Relaxed structures: P-3m1 ZrS2(0001) on Pnma GeSe(100)

6 cells of ZrS2(0001) on 4 of GeSe(100), with [11-20] along [010]; the film is strained by +2.9% and −4.3% in the plane and +0.9% along its normal. The learned potential PET-MAD placed the film on the substrate, for up to three pairs of terminations. DFT then relaxed up to 6 Å on each side of the interface, with the rest of the substrate held and the rest of the film rigid, and the same atoms of each slab alone.

The strained slab of P-3m1 ZrS2(0001) alone (48 S and 24 Zr atoms), relaxed in r2SCAN+rVV10:
72
Lattice="3.7854 0 0 0 18.2844 0 0 0 33.6" pbc="T T F"
S 1.152 1.67 6.563
S 3.045 4.719 6.564
S 1.152 7.765 6.566
S 3.045 10.813 6.564
S 1.152 13.858 6.563
S 3.045 16.908 6.561
Zr 3.044 0.688 8.018
Zr 1.151 3.735 8.016
Zr 3.044 6.783 8.021
Zr 1.151 9.831 8.018
Zr 3.045 12.878 8.019
Zr 1.151 15.925 8.014
S 3.044 2.761 9.465
S 1.152 5.808 9.467
S 3.044 8.857 9.467
S 1.152 11.905 9.466
S 3.044 14.952 9.465
S 1.152 17.998 9.464
S 1.155 1.812 12.393
S 3.048 4.859 12.393
S 1.155 7.907 12.393
S 3.048 10.954 12.393
S 1.155 14.001 12.393
S 3.048 17.049 12.393
Zr 3.049 0.833 13.845
Zr 1.157 3.881 13.845
Zr 3.049 6.928 13.845
Zr 1.157 9.976 13.845
Zr 3.049 13.023 13.845
Zr 1.157 16.07 13.845
S 3.047 2.9 15.298
S 1.154 5.947 15.298
S 3.047 8.995 15.298
S 1.154 12.042 15.298
S 3.047 15.089 15.298
S 1.154 18.137 15.298
S 1.155 1.812 18.299
S 3.048 4.859 18.299
S 1.155 7.907 18.299
S 3.048 10.954 18.299
S 1.155 14.001 18.299
S 3.048 17.049 18.299
Zr 3.049 0.833 19.752
Zr 1.157 3.881 19.752
Zr 3.049 6.928 19.752
Zr 1.157 9.976 19.752
Zr 3.049 13.023 19.752
Zr 1.157 16.07 19.752
S 3.047 2.9 21.205
S 1.154 5.947 21.205
S 3.047 8.995 21.205
S 1.154 12.042 21.205
S 3.047 15.089 21.205
S 1.154 18.137 21.205
S 1.151 1.953 24.136
S 3.044 5 24.136
S 1.151 8.048 24.136
S 3.044 11.095 24.136
S 1.151 14.143 24.136
S 3.044 17.19 24.136
Zr 3.044 0.969 25.586
Zr 1.152 4.016 25.586
Zr 3.044 7.064 25.586
Zr 1.152 10.111 25.586
Zr 3.044 13.159 25.586
Zr 1.152 16.206 25.586
S 3.042 3.042 27.039
S 1.149 6.09 27.039
S 3.042 9.137 27.039
S 1.149 12.184 27.039
S 3.042 15.232 27.039
S 1.149 18.279 27.039
